Relaxed point defects in Mo2TeSe3 (Cmce)

Each is one defect in a periodic cell, named by the atoms that it adds and removes. Nearby atoms may have rearranged, and its site needn't be the most stable one. Unless it was free, the lattice is the bulk crystal's, which may come from another functional.

One Mo vacancy (Mo23Se36Te12, charge -2, atomic moments summing to 1.5 μB), loosely relaxed in r2SCAN+rVV10:
71
Lattice="-10.073 -5.817 0 10.073 -5.817 0 0 0 13.4983" pbc="T T T"
Te -0.1 -7.844 1.401
Te -3.378 -1.994 1.497
Te 3.338 -1.949 1.502
Se -4.977 -4.896 1.701
Se -1.643 -4.87 1.732
Se 4.992 -4.871 1.715
Se 8.349 -4.903 1.689
Se 1.664 -10.613 1.752
Se -3.394 -7.788 1.754
Se 1.699 -4.917 1.812
Se 0.002 -1.933 1.759
Se 3.257 -7.763 1.93
Mo -1.719 -6.806 3.342
Mo -0.128 -9.773 3.374
Mo -8.402 -6.761 3.377
Mo -5.053 -6.78 3.385
Mo 5.068 -6.763 3.39
Mo -6.602 -3.936 3.351
Mo -3.343 -3.946 3.388
Mo 0.032 -3.88 3.377
Mo 3.375 -3.885 3.393
Mo 6.692 -3.945 3.357
Mo -1.692 -0.989 3.374
Se 0.057 -7.791 4.797
Se 1.683 -10.604 4.982
Se -6.727 -7.742 4.999
Se -1.624 -4.891 5.011
Se 1.697 -4.856 5.041
Se 5.035 -4.858 5.034
Se 8.331 -4.905 5.039
Se -3.357 -1.979 4.995
Se -5.013 -4.872 5.059
Te -3.352 -7.799 5.245
Te 3.332 -7.721 5.223
Te 0.008 -1.947 5.26
Te 0.007 -9.66 8.23
Te -3.345 -3.851 8.244
Te 3.364 -3.85 8.238
Se -3.347 -9.677 8.514
Se 3.369 -9.673 8.509
Se -8.375 -6.767 8.471
Se -5.036 -6.769 8.473
Se -1.656 -6.77 8.467
Se 1.677 -6.77 8.472
Se 5.054 -6.768 8.469
Se 8.394 -6.767 8.474
Se 0.014 -3.861 8.509
Mo -1.664 -10.665 10.124
Mo -6.706 -7.713 10.132
Mo -3.343 -7.708 10.116
Mo 0.005 -7.713 10.132
Mo 3.368 -7.711 10.115
Mo 6.724 -7.709 10.131
Mo -1.662 -4.851 10.119
Mo -8.383 -4.843 10.118
Mo -5.029 -4.848 10.124
Mo 1.689 -4.849 10.122
Mo 5.045 -4.849 10.123
Mo 0.01 -1.897 10.116
Se 0.012 -9.676 11.736
Se -3.344 -3.861 11.73
Se 3.366 -3.861 11.736
Se -8.395 -6.763 11.773
Se -5.016 -6.767 11.774
Se -1.675 -6.766 11.78
Se 1.697 -6.77 11.776
Se 5.034 -6.767 11.777
Se 8.414 -6.77 11.776
Te -3.346 -9.664 12.005
Te 3.368 -9.66 12.013
Te 0.017 -3.853 12.012

One Mo vacancy (Mo23Se36Te12, charge -3, atomic moments summing to 2.4 μB), relaxed in r2SCAN+rVV10:
71
Lattice="-10.073 -5.817 0 10.073 -5.817 0 0 0 13.4983" pbc="T T T"
Te -0.071 -7.847 1.445
Te -3.375 -2 1.492
Te 3.339 -1.952 1.502
Se 1.666 -10.629 1.75
Se -4.978 -4.889 1.694
Se -1.629 -4.879 1.747
Se 5.001 -4.866 1.71
Se 8.344 -4.917 1.696
Se -3.387 -7.789 1.759
Se 3.304 -7.759 1.849
Se -0.001 -1.936 1.762
Se 1.702 -4.954 1.851
Mo -6.609 -3.938 3.346
Mo -0.124 -9.788 3.365
Mo -8.404 -6.766 3.379
Mo -5.053 -6.775 3.381
Mo -1.721 -6.817 3.361
Mo 5.082 -6.754 3.371
Mo -3.343 -3.945 3.386
Mo 0.048 -3.871 3.382
Mo 3.395 -3.881 3.395
Mo 6.691 -3.947 3.361
Mo -1.703 -1 3.384
Se 0 -7.806 4.884
Se 1.683 -10.612 4.974
Se -6.723 -7.742 4.999
Se -1.621 -4.891 5.009
Se 5.041 -4.866 5.036
Se 8.334 -4.904 5.043
Se -3.375 -1.982 5
Te 3.231 -7.667 5.113
Se -5.019 -4.865 5.055
Se 1.712 -4.849 5.06
Te -3.362 -7.801 5.246
Te 0.011 -1.949 5.268
Te 0.008 -9.66 8.224
Te -3.345 -3.85 8.242
Te 3.365 -3.85 8.23
Se -3.346 -9.674 8.514
Se 3.37 -9.668 8.505
Se -8.373 -6.764 8.471
Se -5.037 -6.764 8.473
Se -1.657 -6.767 8.464
Se 1.679 -6.77 8.47
Se 5.05 -6.769 8.465
Se 8.395 -6.765 8.473
Se 0.014 -3.86 8.507
Mo -1.662 -10.661 10.123
Mo -6.705 -7.713 10.131
Mo -3.342 -7.705 10.117
Mo 0.004 -7.714 10.13
Mo 3.369 -7.712 10.118
Mo 6.722 -7.707 10.13
Mo -8.381 -4.839 10.118
Mo -5.031 -4.844 10.125
Mo -1.66 -4.85 10.121
Mo 1.69 -4.847 10.12
Mo 5.046 -4.848 10.122
Mo 0.011 -1.896 10.116
Se 0.012 -9.672 11.739
Se -3.343 -3.859 11.73
Se 3.367 -3.862 11.736
Se -8.393 -6.761 11.773
Se -5.017 -6.765 11.776
Se -1.673 -6.767 11.783
Se 1.695 -6.768 11.776
Se 5.035 -6.765 11.779
Se 8.415 -6.768 11.774
Te -3.344 -9.662 12.007
Te 3.367 -9.657 12.022
Te 0.021 -3.852 12.017

One Mo vacancy (Mo23Se36Te12, charge -1, atomic moments summing to 2.3 μB), relaxed in r2SCAN+rVV10:
71
Lattice="-10.073 -5.817 0 10.073 -5.817 0 0 0 13.4983" pbc="T T T"
Te -3.377 -1.995 1.486
Te 3.348 -1.947 1.495
Te 0.021 -7.766 1.552
Se 1.661 -10.634 1.746
Se -4.969 -4.906 1.695
Se -1.652 -4.866 1.735
Se 4.997 -4.871 1.706
Se 8.354 -4.892 1.683
Se -3.374 -7.792 1.753
Se 1.694 -4.876 1.765
Se -0.001 -1.939 1.76
Se 3.283 -7.8 1.913
Mo -6.604 -3.968 3.344
Mo -0.123 -9.8 3.392
Mo -8.399 -6.767 3.373
Mo -5.034 -6.785 3.381
Mo -1.726 -6.791 3.365
Mo 5.062 -6.766 3.375
Mo 8.377 -6.794 3.366
Mo -3.347 -3.943 3.387
Mo 0.014 -3.881 3.382
Mo 3.367 -3.892 3.372
Mo 6.695 -3.945 3.357
Se 0.053 -7.813 4.823
Se 1.69 -10.628 4.991
Se -1.639 -4.875 5.028
Se 1.673 -4.851 5.009
Se 5.019 -4.865 5.022
Se 8.32 -4.91 5.047
Se -3.367 -1.973 4.989
Se 3.353 -1.938 4.988
Se -5.011 -4.878 5.057
Te 3.289 -7.728 5.172
Te -3.351 -7.813 5.261
Te 0.001 -1.94 5.256
Te 0.007 -9.66 8.237
Te -3.346 -3.85 8.248
Te 3.362 -3.848 8.24
Se -3.349 -9.677 8.516
Se 3.368 -9.672 8.51
Se -8.375 -6.764 8.472
Se -5.037 -6.767 8.473
Se -1.657 -6.767 8.47
Se 1.679 -6.767 8.472
Se 5.051 -6.77 8.467
Se 8.394 -6.767 8.473
Se 0.011 -3.86 8.511
Mo -1.667 -10.665 10.124
Mo -6.706 -7.709 10.132
Mo -3.346 -7.707 10.116
Mo 0.009 -7.708 10.131
Mo 3.367 -7.709 10.116
Mo 6.723 -7.706 10.13
Mo -1.664 -4.851 10.125
Mo -8.384 -4.842 10.123
Mo -5.03 -4.847 10.124
Mo 1.688 -4.848 10.123
Mo 5.042 -4.85 10.122
Mo 0.009 -1.893 10.116
Se 0.01 -9.671 11.736
Se -3.347 -3.858 11.73
Se 3.365 -3.859 11.734
Se -8.395 -6.762 11.773
Se -5.017 -6.766 11.775
Se -1.675 -6.769 11.78
Se 1.698 -6.767 11.776
Se 5.034 -6.766 11.776
Se 8.413 -6.768 11.775
Te -3.351 -9.665 11.999
Te 3.368 -9.66 12.012
Te 0.014 -3.849 12.008

One interstitial Se atom (Mo24Se37Te12, charge -2), relaxed in r2SCAN+rVV10:
73
Lattice="-10.073 -5.817 0 10.073 -5.817 0 0 0 13.4983" pbc="T T T"
Te -6.687 -7.76 1.616
Te -0.03 -7.76 1.617
Te -3.358 -1.995 1.619
Se 1.668 -10.66 1.84
Se 5.036 -4.859 1.84
Se 8.39 -4.859 1.842
Se 1.687 -4.843 1.842
Se 3.345 -7.782 1.881
Se -5.047 -4.837 1.916
Se -1.668 -4.838 1.92
Se 0.01 -1.964 1.882
Se -3.357 -7.793 1.961
Mo -0.012 -9.734 3.499
Mo -8.392 -6.765 3.484
Mo -5.041 -6.766 3.537
Mo -1.675 -6.766 3.54
Mo 1.674 -6.766 3.485
Mo 5.026 -6.786 3.483
Mo 6.712 -3.963 3.54
Mo -6.753 -3.902 3.541
Mo 0.034 -3.9 3.541
Mo 3.366 -3.917 3.499
Mo -1.672 -0.968 3.484
Mo -3.358 -3.912 3.558
Se 0.014 -7.771 5.108
Se 6.713 -7.741 5.108
Se 3.341 -1.953 5.106
Se -8.412 -4.866 5.155
Se 1.693 -4.865 5.155
Se 5.03 -4.883 5.153
Se 8.395 -4.882 5.153
Se -5.069 -4.849 5.187
Se -1.649 -4.849 5.188
Te -3.359 -7.794 5.391
Te 3.346 -7.759 5.369
Te 0.01 -1.941 5.37
Te 0.012 -9.691 8.127
Te 3.349 -3.876 8.125
Te -3.355 -3.839 8.105
Se -8.408 -6.768 8.34
Se -5.065 -6.784 8.307
Se -1.645 -6.784 8.309
Se 1.698 -6.768 8.341
Se 5.037 -6.752 8.343
Se 8.402 -6.751 8.343
Se 3.345 -9.679 8.388
Se 0.018 -3.863 8.39
Se 6.719 -3.892 8.388
Mo -3.356 -7.721 9.938
Mo -1.668 -10.665 10.013
Mo -6.748 -7.734 9.954
Mo 0.038 -7.731 9.955
Mo 3.371 -7.716 9.997
Mo 6.72 -7.671 9.955
Mo -8.389 -4.868 10.011
Mo -5.039 -4.868 9.956
Mo -1.673 -4.868 9.959
Mo 1.679 -4.869 10.011
Mo 5.031 -4.848 10.011
Mo -0.007 -1.9 9.997
Se -3.357 -3.841 11.535
Se 0.014 -9.669 11.615
Se -5.046 -6.796 11.575
Se -1.668 -6.796 11.58
Se 3.349 -3.853 11.613
Se 1.691 -6.79 11.656
Se 5.042 -6.775 11.654
Se 8.396 -6.774 11.656
Se 1.673 -0.974 11.654
Te -3.356 -9.638 11.877
Te -6.685 -3.874 11.879
Te -0.027 -3.874 11.88
Se -3.358 -5.817 13.497

One interstitial Se atom (Mo24Se37Te12, charge -1, atomic moments summing to 0.8 μB), relaxed in r2SCAN+rVV10:
73
Lattice="-10.073 -5.817 0 10.073 -5.817 0 0 0 13.4983" pbc="T T T"
Se -3.358 -5.816 -0.001
Te 0.012 -7.782 1.606
Te -3.303 -2.014 1.607
Te 3.427 -1.98 1.61
Se -8.367 -4.875 1.817
Se 1.734 -4.862 1.842
Se 5.082 -4.882 1.841
Se 8.432 -4.886 1.839
Se 3.395 -7.796 1.856
Se -4.943 -4.907 1.88
Se -1.576 -4.857 1.936
Se 0.058 -1.989 1.883
Se -3.297 -7.856 1.982
Mo 0.037 -9.755 3.486
Mo -8.345 -6.788 3.476
Mo -4.986 -6.82 3.526
Mo -1.62 -6.796 3.543
Mo 1.72 -6.796 3.47
Mo 5.074 -6.812 3.471
Mo 6.761 -3.999 3.546
Mo -6.693 -3.935 3.486
Mo -3.287 -3.936 3.538
Mo 0.091 -3.921 3.548
Mo 3.411 -3.943 3.499
Mo -1.626 -0.993 3.481
Se 0.068 -7.798 5.102
Se -8.349 -4.876 5.128
Se -5.016 -4.878 5.144
Se -3.315 -1.952 5.097
Se 3.386 -1.975 5.101
Se -1.6 -4.871 5.193
Se 1.744 -4.904 5.155
Se 5.07 -4.918 5.157
Se 8.454 -4.907 5.151
Te 3.393 -7.807 5.34
Te -3.311 -7.823 5.398
Te 0.058 -1.952 5.374
Te 3.302 -3.865 8.122
Te -3.403 -3.81 8.098
Te -0.034 -9.642 8.156
Se -5.114 -6.763 8.304
Se -8.458 -6.73 8.341
Se 4.978 -6.727 8.344
Se 8.362 -6.715 8.339
Se 3.291 -9.653 8.394
Se -1.698 -6.755 8.352
Se 1.635 -6.757 8.367
Se 6.674 -3.864 8.399
Se -0.027 -3.841 8.394
Mo 6.671 -7.635 9.95
Mo 3.268 -1.896 9.948
Mo 1.638 -10.655 10.026
Mo -1.715 -10.638 10.025
Mo -3.427 -7.697 9.958
Mo -0.021 -7.699 10.01
Mo 3.322 -7.696 10.01
Mo -5.094 -4.837 9.953
Mo -1.728 -4.813 9.97
Mo 1.631 -4.845 10.02
Mo 4.985 -4.824 10.015
Mo -0.052 -1.874 9.997
Se -3.418 -3.778 11.514
Se -0.036 -9.655 11.639
Se -5.139 -6.777 11.561
Se -1.77 -6.727 11.615
Se 3.301 -3.828 11.613
Se 1.653 -6.758 11.678
Se 8.35 -6.751 11.655
Se 5 -6.747 11.657
Se 1.625 -0.955 11.654
Te 3.346 -9.668 11.89
Te -3.411 -9.619 11.889
Te -0.068 -3.836 11.886

One interstitial Te atom (Mo24Se36Te13, charge -2), relaxed in r2SCAN+rVV10:
73
Lattice="-10.073 -5.817 0 10.073 -5.817 0 0 0 13.4983" pbc="T T T"
Te -3.357 -5.818 -0.001
Te -6.678 -7.754 1.646
Te -0.039 -7.753 1.649
Te -3.357 -2.007 1.651
Se 1.663 -10.656 1.869
Se 3.339 -7.783 1.911
Se 5.037 -4.864 1.87
Se 8.389 -4.864 1.872
Se 1.692 -4.839 1.872
Se 0.017 -1.964 1.911
Se -3.356 -7.811 2.043
Se -5.062 -4.825 1.995
Se -1.652 -4.826 1.999
Mo -0.015 -9.735 3.53
Mo -8.391 -6.762 3.513
Mo 1.675 -6.763 3.515
Mo 5.023 -6.79 3.511
Mo 3.37 -3.918 3.53
Mo -1.668 -0.972 3.513
Mo 3.302 -9.712 3.586
Mo -5.051 -6.765 3.594
Mo -1.664 -6.765 3.598
Mo 6.712 -3.988 3.586
Mo -3.357 -3.907 3.619
Mo 0.052 -3.893 3.587
Se 0.024 -7.776 5.145
Se 6.714 -7.731 5.143
Se 3.332 -1.958 5.143
Se -8.421 -4.871 5.191
Se 1.702 -4.87 5.192
Se 5.024 -4.893 5.19
Se 8.401 -4.893 5.189
Se -5.081 -4.845 5.238
Se -1.636 -4.845 5.24
Te -3.359 -7.807 5.43
Te 3.345 -7.755 5.4
Te 0.013 -1.936 5.401
Te 0.014 -9.696 8.096
Te 3.347 -3.881 8.094
Te -3.355 -3.827 8.066
Se -8.417 -6.764 8.304
Se -5.078 -6.788 8.256
Se -1.633 -6.788 8.258
Se 1.707 -6.763 8.305
Se 5.031 -6.741 8.307
Se 8.408 -6.74 8.307
Se 3.335 -9.674 8.351
Se 0.027 -3.858 8.352
Se 6.718 -3.903 8.352
Mo -3.357 -7.727 9.877
Mo 0.057 -7.738 9.91
Mo 6.72 -7.646 9.91
Mo -5.049 -4.868 9.898
Mo -1.664 -4.868 9.901
Mo 3.307 -1.923 9.909
Mo -1.664 -10.661 9.985
Mo 3.374 -7.715 9.966
Mo -8.389 -4.871 9.981
Mo 1.677 -4.872 9.982
Mo 5.028 -4.844 9.983
Mo -0.011 -1.899 9.965
Se -5.062 -6.808 11.497
Se -1.652 -6.808 11.501
Se -3.358 -3.823 11.453
Se 0.02 -9.668 11.585
Se 1.696 -6.794 11.627
Se 5.043 -6.77 11.624
Se 8.395 -6.769 11.626
Se 3.342 -3.852 11.584
Se 1.667 -0.978 11.624
Te -3.356 -9.626 11.845
Te -6.676 -3.88 11.847
Te -0.036 -3.879 11.849

One interstitial Te atom (Mo24Se36Te13, charge -1, atomic moments summing to 0.8 μB), loosely relaxed in r2SCAN+rVV10:
73
Lattice="-10.073 -5.817 0 10.073 -5.817 0 0 0 13.4983" pbc="T T T"
Te -3.357 -5.817 -0.001
Te -6.67 -7.76 1.622
Te -0.038 -7.751 1.615
Te -3.347 -2.013 1.622
Se 1.666 -10.663 1.834
Se 5.044 -4.869 1.841
Se 8.394 -4.871 1.841
Se 1.699 -4.839 1.846
Se 3.347 -7.779 1.871
Se 0.023 -1.966 1.884
Se -3.345 -7.825 2.041
Se -5.032 -4.845 1.973
Se -1.62 -4.819 1.996
Mo -0.008 -9.735 3.494
Mo 3.318 -9.716 3.528
Mo -8.384 -6.767 3.484
Mo 1.681 -6.77 3.481
Mo 5.031 -6.796 3.48
Mo 3.378 -3.921 3.503
Mo -1.663 -0.976 3.486
Mo -5.047 -6.786 3.578
Mo -1.649 -6.768 3.583
Mo 6.721 -3.995 3.557
Mo -3.336 -3.903 3.598
Mo 0.068 -3.888 3.569
Se 0.036 -7.782 5.121
Se 6.72 -7.73 5.12
Se -8.407 -4.864 5.149
Se 3.334 -1.964 5.121
Se 1.715 -4.878 5.163
Se 5.032 -4.901 5.162
Se 8.413 -4.894 5.16
Se -5.073 -4.847 5.199
Se -1.621 -4.843 5.225
Te -3.347 -7.817 5.414
Te 3.349 -7.762 5.363
Te 0.02 -1.926 5.382
Te 0.01 -9.688 8.132
Te 3.339 -3.89 8.113
Te -3.367 -3.817 8.081
Se -8.429 -6.756 8.333
Se -5.093 -6.79 8.271
Se -1.641 -6.787 8.297
Se 1.693 -6.77 8.347
Se 5.019 -6.74 8.336
Se 8.4 -6.733 8.334
Se 3.323 -9.669 8.375
Se 0.024 -3.853 8.375
Se 6.712 -3.904 8.376
Mo -3.378 -7.731 9.898
Mo 6.711 -7.638 9.939
Mo -5.064 -4.865 9.913
Mo -1.667 -4.847 9.918
Mo 3.291 -1.928 9.927
Mo -1.672 -10.655 10.015
Mo 0.041 -7.734 9.968
Mo 3.367 -7.715 10.002
Mo -8.395 -4.863 10.015
Mo 1.67 -4.866 10.012
Mo 5.021 -4.84 10.01
Mo -0.019 -1.896 9.993
Se -5.094 -6.814 11.5
Se -1.682 -6.789 11.523
Se -3.37 -3.808 11.455
Se 0.012 -9.672 11.625
Se 3.336 -3.851 11.612
Se 1.692 -6.787 11.662
Se 5.038 -6.763 11.655
Se 8.388 -6.764 11.655
Se 1.66 -0.978 11.65
Te -3.367 -9.621 11.873
Te -6.676 -3.882 11.881
Te -0.044 -3.873 11.875

One interstitial Mo atom (Mo25Se36Te12, charge +4, atomic moments summing to 1.8 μB), loosely relaxed in r2SCAN+rVV10:
73
Lattice="-10.073 -5.817 0 10.073 -5.817 0 0 0 13.4983" pbc="T T T"
Mo 5.079 -2.933 0.033
Te 6.61 -7.763 1.528
Te -0.094 -7.744 1.517
Te 3.129 -1.865 1.549
Se -1.787 -4.804 1.75
Se 1.529 -10.618 1.773
Se 3.237 -7.754 1.802
Se -5.148 -4.817 1.768
Se 1.561 -4.823 1.761
Se 4.875 -4.835 1.771
Se 8.285 -4.827 1.77
Se -0.15 -1.901 1.814
Se -3.489 -7.708 1.853
Mo -0.131 -9.682 3.425
Mo 3.238 -9.703 3.408
Mo 4.917 -6.775 3.403
Mo -5.193 -6.716 3.433
Mo -1.762 -6.722 3.395
Mo 1.566 -6.74 3.409
Mo 8.262 -6.737 3.424
Mo -3.469 -3.888 3.42
Mo -0.112 -3.871 3.403
Mo 3.207 -3.867 3.43
Mo 6.598 -3.895 3.414
Mo 1.516 -0.903 3.438
Se -0.115 -7.715 5.019
Se 6.589 -7.741 5.021
Se 4.915 -4.834 5.043
Se 3.212 -1.903 5.035
Se 1.555 -10.623 5.065
Se -5.161 -4.815 5.076
Se -1.773 -4.825 5.052
Se 1.551 -4.819 5.068
Se 8.261 -4.813 5.073
Te -3.468 -7.729 5.275
Te 3.247 -7.744 5.29
Te -0.133 -1.923 5.306
Te 0.146 -9.699 8.192
Te -3.241 -3.885 8.22
Te 3.463 -3.896 8.215
Se -8.266 -6.807 8.421
Se -4.918 -6.786 8.445
Se -1.538 -6.8 8.424
Se 5.164 -6.821 8.421
Se -1.553 -1.013 8.429
Se -3.2 -9.727 8.455
Se 1.784 -6.804 8.456
Se -6.579 -3.887 8.486
Se 0.122 -3.914 8.486
Mo -3.211 -7.746 10.049
Mo 5.185 -4.908 10.047
Mo -1.497 -10.738 10.055
Mo 0.115 -7.754 10.098
Mo -6.599 -7.731 10.073
Mo 3.478 -7.74 10.087
Mo -8.257 -4.886 10.078
Mo -4.912 -4.862 10.106
Mo -1.559 -4.888 10.094
Mo 1.777 -4.903 10.11
Mo -3.232 -1.923 10.095
Mo 0.133 -1.944 10.074
Se 3.508 -3.893 11.649
Se 0.154 -9.726 11.688
Se -8.279 -6.801 11.726
Se -4.892 -6.824 11.728
Se -1.569 -6.806 11.735
Se 5.153 -6.796 11.728
Se -3.231 -3.877 11.702
Se -1.524 -1.009 11.733
Se 1.795 -6.821 11.755
Te -3.135 -9.748 11.881
Te -6.601 -3.868 11.979
Te 0.105 -3.884 11.984

One interstitial Mo atom (Mo25Se36Te12, charge +2, atomic moments summing to 1.8 μB), relaxed in r2SCAN+rVV10:
73
Lattice="-10.073 -5.817 0 10.073 -5.817 0 0 0 13.4983" pbc="T T T"
Mo 3.353 -4.363 0.382
Te -0.017 -7.811 1.53
Te -3.342 -1.991 1.53
Te 3.355 -1.973 1.465
Se -1.652 -10.675 1.786
Se -3.334 -7.778 1.79
Se 3.356 -7.778 1.819
Se -8.415 -4.872 1.762
Se -5.02 -4.873 1.763
Se -1.709 -4.857 1.785
Se 1.526 -4.893 1.829
Se 5.179 -4.892 1.831
Se -0.028 -1.96 1.793
Mo 0.008 -9.745 3.437
Mo -5.011 -6.819 3.394
Mo -1.68 -6.788 3.419
Mo 1.651 -6.818 3.429
Mo 5.061 -6.818 3.429
Mo 3.356 -3.955 3.427
Mo -6.717 -3.941 3.397
Mo -3.37 -3.925 3.436
Mo -1.682 -0.97 3.422
Mo 1.651 -1.002 3.394
Mo -3.314 -9.692 3.452
Mo -0.049 -3.878 3.453
Se -0.012 -7.784 5.045
Se -3.349 -1.967 5.047
Se 3.357 -1.977 4.989
Se -8.371 -4.891 5.058
Se -5.062 -4.89 5.058
Se -1.697 -4.872 5.092
Se 1.653 -4.873 5.072
Se 5.058 -4.873 5.073
Se 8.406 -4.87 5.092
Te -3.361 -7.752 5.317
Te 3.356 -7.8 5.297
Te 0.001 -1.937 5.318
Te 0.001 -9.648 8.217
Te -3.358 -3.831 8.217
Te 3.357 -3.827 8.19
Se -3.328 -9.658 8.446
Se -1.667 -6.757 8.445
Se 1.658 -6.781 8.414
Se 5.058 -6.783 8.413
Se 8.384 -6.758 8.446
Se -8.401 -6.726 8.41
Se -5.028 -6.726 8.411
Se -0.029 -3.841 8.447
Se 3.358 -9.664 8.486
Mo -6.715 -7.62 10.048
Mo 1.625 -4.862 10.03
Mo 5.091 -4.862 10.027
Mo -1.675 -10.649 10.086
Mo 1.672 -10.646 10.092
Mo -3.368 -7.702 10.073
Mo 0.001 -7.701 10.104
Mo 3.358 -7.688 10.072
Mo 6.714 -7.702 10.105
Mo -5.028 -4.829 10.092
Mo -1.681 -4.833 10.087
Mo 0.013 -1.885 10.073
Se 3.359 -3.825 11.483
Se -0.003 -9.663 11.706
Se -1.697 -6.759 11.736
Se 8.412 -6.76 11.735
Se -8.397 -6.744 11.73
Se -5.033 -6.745 11.73
Se 1.7 -6.743 11.737
Se 5.015 -6.74 11.736
Se -3.355 -3.847 11.706
Te -3.358 -9.658 11.955
Te 3.358 -9.643 11.967
Te 0.001 -3.84 11.957

One interstitial Mo atom (Mo25Se36Te12, charge +3, atomic moments summing to 2.8 μB), relaxed in r2SCAN+rVV10:
73
Lattice="-10.073 -5.817 0 10.073 -5.817 0 0 0 13.4983" pbc="T T T"
Mo -5.034 -8.722 -0.001
Te 6.612 -7.759 1.511
Te -0.092 -7.741 1.503
Te 3.139 -1.87 1.574
Se -1.787 -4.801 1.731
Se 1.573 -4.818 1.748
Se 1.531 -10.616 1.757
Se 3.238 -7.751 1.781
Se -3.501 -7.726 1.835
Se -5.146 -4.822 1.755
Se 4.894 -4.803 1.762
Se 8.291 -4.824 1.758
Se -0.147 -1.899 1.797
Mo -0.125 -9.681 3.412
Mo 3.24 -9.701 3.391
Mo 4.918 -6.763 3.379
Mo -5.184 -6.715 3.429
Mo -1.77 -6.722 3.373
Mo 1.57 -6.736 3.392
Mo 8.264 -6.736 3.408
Mo -3.469 -3.886 3.401
Mo -0.108 -3.871 3.386
Mo 3.213 -3.869 3.43
Mo 6.611 -3.895 3.408
Mo 1.514 -0.896 3.426
Se -0.116 -7.711 5.004
Se 6.586 -7.737 5.006
Se -1.774 -4.827 5.037
Se 4.924 -4.838 5.04
Se 3.211 -1.899 5.035
Se 1.562 -10.619 5.06
Se -5.159 -4.808 5.067
Se 1.546 -4.826 5.062
Se 8.271 -4.819 5.069
Te -3.46 -7.729 5.265
Te 3.25 -7.74 5.269
Te -0.133 -1.927 5.291
Te 0.139 -9.701 8.206
Te -3.245 -3.887 8.23
Te 3.466 -3.896 8.233
Se -8.265 -6.808 8.43
Se -1.541 -6.802 8.435
Se 5.164 -6.819 8.431
Se -1.556 -1.009 8.438
Se -3.206 -9.728 8.463
Se -4.919 -6.789 8.458
Se 1.78 -6.801 8.461
Se -6.581 -3.89 8.492
Se 0.122 -3.916 8.493
Mo -1.509 -10.732 10.071
Mo -3.207 -7.757 10.067
Mo 0.114 -7.757 10.111
Mo -6.605 -7.733 10.09
Mo 3.474 -7.742 10.097
Mo -8.259 -4.891 10.09
Mo -4.913 -4.864 10.119
Mo -1.563 -4.891 10.106
Mo 1.776 -4.904 10.125
Mo 5.19 -4.912 10.068
Mo -3.235 -1.926 10.106
Mo 0.131 -1.947 10.086
Se 0.152 -9.728 11.7
Se -8.286 -6.803 11.741
Se -4.886 -6.823 11.736
Se -1.567 -6.81 11.749
Se 5.152 -6.806 11.743
Se -3.232 -3.877 11.716
Se 3.507 -3.903 11.663
Se -1.526 -1.011 11.741
Se 1.792 -6.826 11.766
Te -3.134 -9.756 11.923
Te -6.606 -3.868 11.987
Te 0.098 -3.886 11.995

One interstitial Mo atom (Mo25Se36Te12, charge +1, atomic moments summing to 4.4 μB), loosely relaxed in r2SCAN+rVV10:
73
Lattice="-10.073 -5.817 0 10.073 -5.817 0 0 0 13.4983" pbc="T T T"
Mo 3.356 -4.194 0.361
Te -6.72 -7.611 1.491
Te -0.012 -7.809 1.569
Te -3.351 -1.992 1.57
Se -1.649 -10.68 1.798
Se 1.654 -10.66 1.796
Se -3.34 -7.767 1.832
Se 3.354 -7.786 1.843
Se 5.175 -4.951 1.82
Se -1.716 -4.862 1.796
Se 1.537 -4.946 1.822
Se -5.019 -4.843 1.796
Se -0.025 -1.95 1.833
Mo -5.016 -6.775 3.437
Mo -1.676 -6.778 3.447
Mo 8.384 -6.778 3.45
Mo -6.719 -3.93 3.439
Mo 3.356 -3.934 3.392
Mo 1.65 -0.959 3.438
Mo -3.314 -9.716 3.455
Mo -0.005 -9.742 3.469
Mo 1.67 -6.831 3.472
Mo 5.037 -6.833 3.472
Mo -3.36 -3.925 3.469
Mo -0.051 -3.899 3.456
Se 3.355 -1.982 4.998
Se -0.015 -7.779 5.076
Se -8.384 -4.876 5.102
Se -5.054 -4.877 5.102
Se -1.68 -4.871 5.116
Se 1.676 -4.855 5.064
Se 5.034 -4.855 5.064
Se 8.387 -4.869 5.117
Se -3.351 -1.962 5.076
Te -3.358 -7.771 5.325
Te 3.353 -7.803 5.34
Te -0.006 -1.955 5.327
Te 0 -9.662 8.201
Te -3.355 -3.846 8.201
Te 3.359 -3.84 8.163
Se -3.321 -9.669 8.425
Se -1.665 -6.765 8.426
Se 1.657 -6.797 8.388
Se 5.062 -6.797 8.387
Se 8.384 -6.765 8.427
Se -8.404 -6.732 8.384
Se -5.022 -6.731 8.384
Se -0.033 -3.852 8.425
Se 3.359 -9.675 8.472
Mo -3.366 -7.713 10.049
Mo -6.714 -7.628 10.01
Mo 1.622 -4.876 9.999
Mo 5.097 -4.877 9.998
Mo 0.013 -1.896 10.049
Mo -1.673 -10.659 10.073
Mo 1.671 -10.658 10.073
Mo 0.003 -7.713 10.081
Mo 3.359 -7.695 10.05
Mo 6.716 -7.714 10.081
Mo -5.025 -4.841 10.074
Mo -1.68 -4.843 10.072
Se 3.36 -3.835 11.437
Se -0.002 -9.672 11.691
Se -8.393 -6.762 11.703
Se -5.034 -6.763 11.704
Se -1.696 -6.772 11.717
Se 8.415 -6.773 11.717
Se 1.692 -6.749 11.709
Se 5.027 -6.749 11.708
Se -3.353 -3.856 11.691
Te -3.366 -9.667 11.938
Te 3.359 -9.65 11.948
Te 0.011 -3.85 11.938
